Relaxed crystal structures

CuHg2BS4 (I-4), relaxed in r2SCAN:
{"group": "I-4", "cell": {"a": 5.507, "c": 10.18}, "sites": [["Cu", "2a", 0, 0, 0], ["Hg", "2b", 0, 0, 0.5], ["Hg", "2c", 0, 0.5, 0.25], ["B", "2d", 0, 0.5, 0.75], ["S", "8g", 0.1781, 0.2796, 0.8638]]}
